Relaxed crystal structures

PbZnTe2 (P3m1), relaxed in r2SCAN+rVV10:
{"group": "P3m1", "cell": {"a": 4.4, "c": 7.644}, "sites": [["Te", "1a", 0, 0, 0], ["Zn", "1b", "1/3", "2/3", 0.1136], ["Te", "1b", "1/3", "2/3", 0.4593], ["Pb", "1c", "2/3", "1/3", 0.6767]]}

PbZnTe2 (P3m1), relaxed in r2SCAN+rVV10:
{"group": "P3m1", "cell": {"a": 4.409, "c": 22.556}, "sites": [["Te", "1a", 0, 0, 0], ["Zn", "1b", "1/3", "2/3", 0.0403], ["Te", "1b", "1/3", "2/3", 0.1567], ["Zn", "1c", "2/3", "1/3", 0.1931], ["Te", "1c", "2/3", "1/3", 0.31], ["Zn", "1a", 0, 0, 0.3458], ["Te", "1a", 0, 0, 0.4625], ["Pb", "1b", "1/3", "2/3", 0.5367], ["Te", "1c", "2/3", "1/3", 0.6389], ["Pb", "1a", 0, 0, 0.7154], ["Te", "1b", "1/3", "2/3", 0.8172], ["Pb", "1c", "2/3", "1/3", 0.8935]]}

NaBiZn2Te4 (P-3m1), relaxed in r2SCAN+rVV10:
{"group": "P-3m1", "cell": {"a": 4.352, "c": 14.917}, "sites": [["Bi", "1a", 0, 0, 0], ["Na", "1b", 0, 0, 0.5], ["Te", "2d", "1/3", "2/3", 0.1214], ["Zn", "2d", "1/3", "2/3", 0.2972], ["Te", "2d", "2/3", "1/3", 0.3603]]}

ZnGeTe2 (P3m1), relaxed in r2SCAN+rVV10:
{"group": "P3m1", "cell": {"a": 4.249, "c": 7.173}, "sites": [["Te", "1a", 0, 0, 0], ["Zn", "1b", "1/3", "2/3", 0.1329], ["Te", "1b", "1/3", "2/3", 0.5024], ["Ge", "1c", "2/3", "1/3", 0.6968]]}

Zn3Ge2Te5 (R3m), relaxed in r2SCAN+rVV10:
{"group": "R3m", "cell": {"a": 4.26, "c": 53.143}, "sites": [["Te", "3a", 0, 0, 0], ["Zn", "3a", 0, 0, 0.6851], ["Te", "3a", 0, 0, 0.7347], ["Zn", "3a", 0, 0, 0.418], ["Te", "3a", 0, 0, 0.4678], ["Zn", "3a", 0, 0, 0.151], ["Te", "3a", 0, 0, 0.2009], ["Ge", "3a", 0, 0, 0.894], ["Te", "3a", 0, 0, 0.5991], ["Ge", "3a", 0, 0, 0.2929]]}

Zn3Ge2Te5 (P3m1), relaxed in r2SCAN+rVV10:
{"group": "P3m1", "cell": {"a": 4.254, "c": 17.756}, "sites": [["Te", "1a", 0, 0, 0], ["Zn", "1b", "1/3", "2/3", 0.0557], ["Te", "1b", "1/3", "2/3", 0.2045], ["Zn", "1a", 0, 0, 0.2547], ["Te", "1a", 0, 0, 0.4036], ["Zn", "1c", "2/3", "1/3", 0.4534], ["Te", "1c", "2/3", "1/3", 0.6026], ["Ge", "1a", 0, 0, 0.682], ["Te", "1b", "1/3", "2/3", 0.7976], ["Ge", "1c", "2/3", "1/3", 0.8791]]}
